Relaxed structures from a DFT study of gaseous HfF2(NMe2); name: (dimethylamido)difluorohafnium

They can include metastable forms and fragments. An ion may have rearranged or come apart. Learned potentials proposed many of the starting structures.

The neutral form of HfF2(NMe2) (2 C, 2 F, 6 H, 1 Hf and 1 N atoms, doublet), relaxed in ωB97X-D3(BJ):
12
pbc="F F F"
Hf -1.905 0.125 0.609
F -2.291 1.415 1.986
F -3.163 -1.061 -0.239
C 0.45 -0.889 -1.058
N 0.002 0.001 -0.001
C 1.082 0.79 0.568
H -0.39 -1.466 -1.459
H 0.896 -0.326 -1.889
H 1.2 -1.601 -0.69
H 1.556 1.423 -0.193
H 0.706 1.445 1.361
H 1.857 0.147 1.005

The cation of HfF2(NMe2) (2 C, 2 F, 6 H, 1 Hf and 1 N atoms, charge +1, singlet), relaxed in ωB97X-D3(BJ):
12
pbc="F F F"
Hf -1.76 -0.163 0.926
F -2.084 1.466 1.801
F -2.998 -0.809 -0.326
C 0.368 -0.905 -1.067
N 0.007 -0.131 0.129
C 1.065 0.785 0.58
H -0.463 -1.539 -1.386
H 0.62 -0.229 -1.888
H 1.231 -1.54 -0.851
H 1.321 1.484 -0.221
H 0.736 1.364 1.448
H 1.956 0.217 0.856

The anion of HfF2(NMe2) (2 C, 2 F, 6 H, 1 Hf and 1 N atoms, charge -1, singlet), relaxed in ωB97X-D3(BJ):
12
pbc="F F F"
Hf 1.858 -0.83 0.194
F 1.93 -2.773 0.384
F 3.354 0.427 0.16
C -0.24 1.414 -0.166
N -0.013 0 0.003
C -1.24 -0.756 0.013
H -0.857 1.832 0.648
H 0.71 1.957 -0.172
H -0.755 1.638 -1.116
H -1.034 -1.823 0.143
H -1.909 -0.446 0.835
H -1.804 -0.64 -0.929
